Relaxed structures from a DFT study of these cases:
- Ta (Im-3m)
- pseudomorphic Ta on bare TaC(100)

They can include metastable forms and reference structures, such as a clean host or a free molecule. Learned potentials proposed many of the starting structures, and made any amorphous part.

Whole layers (C8Ta9), relaxed in r2SCAN+rVV10 with the first 4 atoms held:
17
Lattice="2.6203 -1.7468 0 1.7468 2.6203 0 0 0 37.6" pbc="T T F"
Ta 0 0 2
C 2.184 0.437 2
C 0 0 4.227
Ta 2.184 0.437 4.227
Ta 0 0 6.438
C 2.184 0.437 6.457
C 0 0 8.65
Ta 2.184 0.437 8.71
Ta 0 0 10.888
C 2.184 0.437 10.906
C 0 0 13.131
Ta 2.184 0.437 13.092
C 2.184 0.437 15.341
Ta 0 0 15.381
Ta 2.184 0.437 17.508
C 0 0 17.582
Ta 0 0 19.646

Whole layers (C8Ta9), relaxed in r2SCAN+rVV10 with the first 4 atoms held:
17
Lattice="2.6203 -1.7468 0 1.7468 2.6203 0 0 0 37.6" pbc="T T F"
Ta 0 0 2
C 2.184 0.437 2
C 0 0 4.227
Ta 2.184 0.437 4.227
Ta 0 0 6.445
C 2.184 0.437 6.454
C 0 0 8.654
Ta 2.184 0.437 8.704
Ta 0 0 10.887
C 2.184 0.437 10.907
C 0 0 13.134
Ta 2.184 0.437 13.102
C 2.184 0.437 15.347
Ta 0 0 15.36
Ta 2.184 0.437 17.549
C 0 0 17.669
Ta 2.184 0.437 20.319

Whole layers (C8Ta9), relaxed in r2SCAN+rVV10 with the first 4 atoms held:
17
Lattice="2.6203 -1.7468 0 1.7468 2.6203 0 0 0 37.6" pbc="T T F"
Ta 0 0 2
C 2.184 0.437 2
C 0 0 4.227
Ta 2.184 0.437 4.227
Ta 0 0 6.462
C 2.184 0.436 6.453
C 0.001 0 8.663
Ta 2.184 0.436 8.707
Ta 0.001 -0.001 10.88
C 2.184 0.436 10.925
C 0.001 -0.001 13.148
Ta 2.185 0.436 13.149
C 2.184 0.436 15.312
Ta 0.001 0 15.378
Ta 2.185 0.436 17.483
C 0.005 -0.004 18.001
Ta 1.331 -0.888 19.724

Whole layers (C8Ta9), relaxed in PBEsol with the first 4 atoms held:
17
Lattice="2.6203 -1.7468 0 1.7468 2.6203 0 0 0 37.6" pbc="T T F"
Ta 0 0 2
C 2.184 0.437 2
C 0 0 4.227
Ta 2.184 0.437 4.227
Ta 0 0 6.429
C 2.184 0.437 6.444
C 0 0 8.632
Ta 2.184 0.437 8.683
Ta 0 0 10.859
C 2.184 0.437 10.875
C 0 0 13.09
Ta 2.184 0.437 13.059
Ta 0 0 15.326
C 2.184 0.437 15.293
Ta 2.184 0.437 17.448
C 0 0 17.525
Ta 0 0 19.574

Whole layers (C8Ta9), relaxed in rev-vdW-DF2 with the first 4 atoms held:
17
Lattice="2.6203 -1.7468 0 1.7468 2.6203 0 0 0 37.6" pbc="T T F"
Ta 0 0 2
C 2.184 0.437 2
C 0 0 4.227
Ta 2.184 0.437 4.227
Ta 0 0 6.445
C 2.184 0.437 6.464
C 0 0 8.664
Ta 2.184 0.437 8.721
Ta 0 0 10.909
C 2.184 0.437 10.925
Ta 2.184 0.437 13.121
C 0 0 13.157
Ta 0 0 15.41
C 2.184 0.437 15.374
Ta 2.184 0.437 17.546
C 0 0 17.625
Ta 0 0 19.694

Whole layers (C8Ta9), relaxed in RPBE with the first 4 atoms held:
17
Lattice="2.6203 -1.7468 0 1.7468 2.6203 0 0 0 37.6" pbc="T T F"
Ta 0 0 2
C 2.184 0.437 2
C 0 0 4.227
Ta 2.184 0.437 4.227
Ta 0 0 6.466
C 2.184 0.437 6.49
C 0 0 8.707
Ta 2.184 0.437 8.77
Ta 0 0 10.974
C 2.184 0.437 10.992
C 0 0 13.245
Ta 2.184 0.437 13.205
Ta 0 0 15.522
C 2.184 0.437 15.481
Ta 2.184 0.437 17.671
C 0 0 17.76
Ta 0 0 19.845

Whole layers (C8Ta10), relaxed in r2SCAN+rVV10 with the first 4 atoms held:
18
Lattice="2.6203 -1.7468 0 1.7468 2.6203 0 0 0 37.6" pbc="T T F"
Ta 0 0 2
C 2.184 0.437 2
C 0 0 4.227
Ta 2.184 0.437 4.227
Ta 0 0 6.439
C 2.184 0.436 6.458
C 0.001 0 8.648
Ta 2.184 0.436 8.715
Ta 0.001 -0.001 10.885
C 2.185 0.436 10.91
C 0.002 -0.001 13.133
Ta 2.185 0.436 13.094
Ta 0.002 -0.001 15.399
C 2.186 0.435 15.35
C 0.002 -0.001 17.549
Ta 2.186 0.435 17.546
Ta 0.001 0 19.703
Ta 2.183 0.437 21.307

Whole layers (C8Ta10), relaxed in r2SCAN+rVV10 with the first 4 atoms held:
18
Lattice="2.6203 -1.7468 0 1.7468 2.6203 0 0 0 37.6" pbc="T T F"
Ta 0 0 2
C 2.184 0.437 2
C 0 0 4.227
Ta 2.184 0.437 4.227
Ta 2.619 -1.746 6.466
C 2.183 0.437 6.452
C 2.619 -1.746 8.663
Ta 2.182 0.438 8.707
Ta 2.618 -1.745 10.875
C 2.182 0.438 10.931
C 2.618 -1.745 13.138
Ta 2.181 0.439 13.155
C 2.181 0.438 15.328
Ta 2.618 -1.745 15.378
Ta 2.184 0.436 17.45
C 2.619 -1.746 17.909
Ta 3.48 -0.428 19.844
Ta 1.137 -0.758 21.642

Whole layers (C8Ta10), relaxed in PBEsol with the first 4 atoms held:
18
Lattice="2.6203 -1.7468 0 1.7468 2.6203 0 0 0 37.6" pbc="T T F"
Ta 0 0 2
C 2.184 0.437 2
C 0 0 4.227
Ta 2.184 0.437 4.227
Ta 0 0 6.431
C 2.184 0.437 6.444
C 0 0 8.631
Ta 2.184 0.437 8.686
Ta 0 0 10.855
C 2.184 0.437 10.88
C 0 0 13.091
Ta 2.184 0.437 13.063
Ta 0 0 15.337
C 2.184 0.437 15.299
C 0 0 17.502
Ta 2.184 0.437 17.47
Ta 0 0 19.642
Ta 2.184 0.437 21.237

Whole layers (C8Ta10), relaxed in rev-vdW-DF2 with the first 4 atoms held:
18
Lattice="2.6203 -1.7468 0 1.7468 2.6203 0 0 0 37.6" pbc="T T F"
Ta 0 0 2
C 2.184 0.437 2
C 0 0 4.227
Ta 2.184 0.437 4.227
Ta 0 0 6.446
C 2.184 0.437 6.464
C 0 0 8.662
Ta 2.184 0.437 8.723
Ta 0 0 10.903
C 2.184 0.437 10.928
Ta 2.184 0.437 13.122
C 0 0 13.156
Ta 0 0 15.421
C 2.184 0.437 15.377
C 0 0 17.599
Ta 2.184 0.437 17.565
Ta 0 0 19.76
Ta 2.184 0.437 21.391

Whole layers (C8Ta10), relaxed in RPBE with the first 4 atoms held:
18
Lattice="2.6203 -1.7468 0 1.7468 2.6203 0 0 0 37.6" pbc="T T F"
Ta 0 0 2
C 2.184 0.437 2
C 0 0 4.227
Ta 2.184 0.437 4.227
Ta 0 0 6.468
C 2.184 0.437 6.492
C 0 0 8.707
Ta 2.184 0.437 8.775
Ta 0 0 10.971
C 2.184 0.437 10.999
C 0 0 13.249
Ta 2.184 0.437 13.211
Ta 0 0 15.539
C 2.184 0.437 15.489
C 0 0 17.744
Ta 2.184 0.437 17.69
Ta 0 0 19.925
Ta 2.184 0.437 21.632

Whole layers (C8Ta11), relaxed in r2SCAN+rVV10 with the first 4 atoms held:
19
Lattice="2.6203 -1.7468 0 1.7468 2.6203 0 0 0 37.6" pbc="T T F"
Ta 0 0 2
C 2.184 0.437 2
C 0 0 4.227
Ta 2.184 0.437 4.227
Ta 0.001 0.001 6.44
C 2.184 0.438 6.458
C 0.002 0.003 8.649
Ta 2.185 0.439 8.716
Ta 0.003 0.004 10.885
C 2.186 0.441 10.911
C 0.003 0.005 13.135
Ta 2.187 0.442 13.095
C 2.187 0.442 15.348
Ta 0.004 0.005 15.399
Ta 2.187 0.442 17.547
C 0.004 0.006 17.561
Ta 0.004 0.006 19.706
Ta 2.188 0.443 21.368
Ta 0.004 0.007 22.937

Whole layers (C8Ta11), relaxed in PBEsol with the first 4 atoms held:
19
Lattice="2.6203 -1.7468 0 1.7468 2.6203 0 0 0 37.6" pbc="T T F"
Ta 0 0 2
C 2.184 0.437 2
C 0 0 4.227
Ta 2.184 0.437 4.227
Ta 0 0 6.431
C 2.184 0.437 6.444
C 0 0 8.631
Ta 2.184 0.437 8.686
Ta 0 0 10.855
C 2.184 0.437 10.879
C 0 0 13.092
Ta 2.184 0.437 13.061
Ta 0 0 15.336
C 2.184 0.437 15.297
C 0 0 17.509
Ta 2.184 0.437 17.473
Ta 0 0 19.644
Ta 2.184 0.437 21.293
Ta 0 0 22.838

Whole layers (C8Ta11), relaxed in rev-vdW-DF2 with the first 4 atoms held:
19
Lattice="2.6203 -1.7468 0 1.7468 2.6203 0 0 0 37.6" pbc="T T F"
Ta 0 0 2
C 2.184 0.437 2
C 0 0 4.227
Ta 2.184 0.437 4.227
Ta 2.62 -1.747 6.447
C 2.183 0.437 6.464
C 2.619 -1.746 8.663
Ta 2.182 0.437 8.724
Ta 2.619 -1.746 10.905
C 2.182 0.438 10.93
Ta 2.182 0.438 13.124
C 2.618 -1.746 13.159
Ta 2.618 -1.746 15.424
C 2.181 0.438 15.377
C 2.618 -1.746 17.609
Ta 2.181 0.438 17.571
Ta 4.365 0.875 19.76
Ta 2.181 0.438 21.442
Ta 4.365 0.874 23.022

Whole layers (C8Ta11), relaxed in RPBE with the first 4 atoms held:
19
Lattice="2.6203 -1.7468 0 1.7468 2.6203 0 0 0 37.6" pbc="T T F"
Ta 0 0 2
C 2.184 0.437 2
C 0 0 4.227
Ta 2.184 0.437 4.227
Ta 0 0 6.47
C 2.184 0.437 6.491
C 0 0 8.707
Ta 2.184 0.437 8.775
Ta 0 0 10.97
C 2.184 0.437 11.001
C 0 0 13.249
Ta 2.184 0.437 13.214
Ta 0 0 15.542
C 2.184 0.437 15.487
Ta 2.184 0.437 17.693
C 0 0 17.754
Ta 0 0 19.919
Ta 2.184 0.437 21.67
Ta 0 0 23.312
